Relaxed structures from a DFT study of S substituting for Si at the (131) twin boundary in C54 TiSi2

They can include metastable forms and reference structures, such as a clean host or a free molecule. Learned potentials proposed many of the starting structures, and made any amorphous part.

A bicrystal and its third vector (SSi95Ti48), relaxed in r2SCAN:
144
Lattice="6.2637 7.4844 0.0105 -3.5063 7.4844 -0.0008 0.0319 0.0119 27.4967" pbc="T T T"
Ti 1.403 2.965 0.411
Si 0.34 5.36 0.393
Si -0.9 8.064 0.447
Si 3.987 8.064 0.447
Ti 2.782 10.449 0.411
Si 1.721 12.845 0.401
Si 0.21 0.78 0.937
Si 1.589 8.262 0.932
Ti -2.137 5.874 0.958
Ti 2.748 5.873 0.965
Si -1.056 3.395 1.114
Si 0.324 10.878 1.123
Ti 0.249 6.975 2.618
Ti 5.135 6.975 2.63
Si 1.451 4.504 2.736
Si -0.925 9.434 2.673
Si 3.961 9.434 2.673
Si 2.829 11.988 2.737
Ti 0.147 2.378 3.23
Si -0.999 4.831 3.225
Si 3.886 4.831 3.234
Ti 1.526 9.861 3.238
Si -2.198 7.371 3.292
Si 2.687 7.369 3.299
Ti 2.598 3.518 4.995
Si 1.421 5.993 4.972
Si 0.268 8.521 5.018
Si 5.154 8.518 5.017
Ti 3.977 11.002 4.995
Si 2.801 13.474 4.971
Ti -1.024 6.384 5.534
Ti 3.862 6.381 5.54
Si -2.179 8.855 5.515
Si 2.707 8.854 5.51
Si 0.157 3.902 5.565
Si 1.536 11.385 5.576
Si -1.119 2.498 7.207
Si 0.256 9.981 7.219
Si -2.288 5.042 7.295
Si 2.599 5.038 7.301
Ti -3.448 7.512 7.275
Ti 1.437 7.514 7.273
Ti 1.321 2.897 7.841
Si 0.153 5.386 7.793
Ti 2.697 10.382 7.836
Si 1.528 12.866 7.807
Si -1.007 7.905 7.88
Si 3.878 7.902 7.862
Ti -1.121 4.028 9.513
Si -2.278 6.506 9.529
Si 2.608 6.52 9.538
Ti 0.258 11.509 9.534
Si 0.03 1.538 9.556
Si 1.402 9.031 9.56
Si 1.333 4.439 10.101
Si -1.048 9.382 10.091
Si 3.834 9.384 10.058
Si 2.702 11.896 10.136
Ti 0.158 6.894 10.163
Ti 5.04 6.882 10.166
Si 0.021 3.153 11.7
Si 1.425 10.594 11.845
Ti 2.642 8.051 11.895
Si -1.125 5.611 11.976
Si 3.762 5.596 11.984
Ti -2.249 8.081 11.972
Si 0.226 8.537 12.222
Si 5.07 8.549 12.176
Si 1.352 5.804 12.299
Si 2.732 13.286 12.308
Ti 2.447 3.418 12.441
Ti 3.862 10.904 12.401
S 1.094 2.111 14.082
Ti 0.064 4.471 14.136
Si 2.456 9.585 14.148
Si -1.17 6.861 14.176
Si 3.699 6.945 14.185
Ti 1.409 12.007 14.156
Si 1.225 6.731 14.657
Ti 0 9.116 14.741
Ti 5.026 9.128 14.724
Si 2.592 14.168 14.681
Si 2.534 4.216 14.926
Si 3.877 11.563 14.876
Ti -2.321 8.056 16.334
Si -1.143 5.563 16.42
Ti 2.563 8.015 16.391
Si 3.762 5.583 16.469
Si 1.362 10.484 16.491
Si -0.051 3.019 16.591
Ti 1.295 5.138 16.999
Si -1.064 10.181 17.02
Si 3.792 10.16 17.007
Ti 2.683 12.61 16.991
Si 0.117 7.629 17.058
Si 5.027 7.638 17.059
Si 0.026 1.517 18.736
Ti -1.161 3.99 18.747
Si 1.397 8.998 18.735
Si -2.333 6.469 18.773
Si 2.552 6.47 18.787
Ti 0.224 11.477 18.758
Si 1.286 3.607 19.349
Si 0.111 6.142 19.263
Si 5.002 6.14 19.276
Ti -1.041 8.609 19.312
Ti 3.844 8.604 19.308
Si 2.662 11.085 19.345
Si 2.563 5.014 20.986
Ti 1.386 7.481 21.023
Ti 6.272 7.482 21.032
Si 3.941 12.498 20.98
Si 0.223 9.955 21.069
Si 5.107 9.954 21.069
Si 1.291 2.124 21.58
Ti 0.123 4.611 21.596
Si -1.055 7.091 21.631
Si 3.831 7.091 21.642
Si 2.67 9.609 21.574
Ti 1.502 12.095 21.604
Ti 2.564 3.482 23.3
Si 1.413 5.968 23.329
Si 0.218 8.484 23.305
Si 5.104 8.483 23.307
Ti 3.942 10.966 23.297
Si 2.791 13.451 23.328
Si -1.021 5.609 23.822
Si 3.865 5.61 23.831
Si 0.118 3.092 23.887
Ti -2.218 8.104 23.928
Ti 2.667 8.105 23.928
Si 1.498 10.576 23.895
Si 1.389 4.399 25.607
Si 2.769 11.883 25.604
Ti 0.169 6.932 25.671
Ti 5.054 6.933 25.677
Si -0.933 9.394 25.74
Si 3.952 9.394 25.741
Si -2.285 6.457 25.956
Si 2.601 6.457 25.963
Si 0.1 1.706 26.062
Ti -1.035 4.084 26.144
Si 1.479 9.191 26.07
Ti 0.345 11.568 26.153
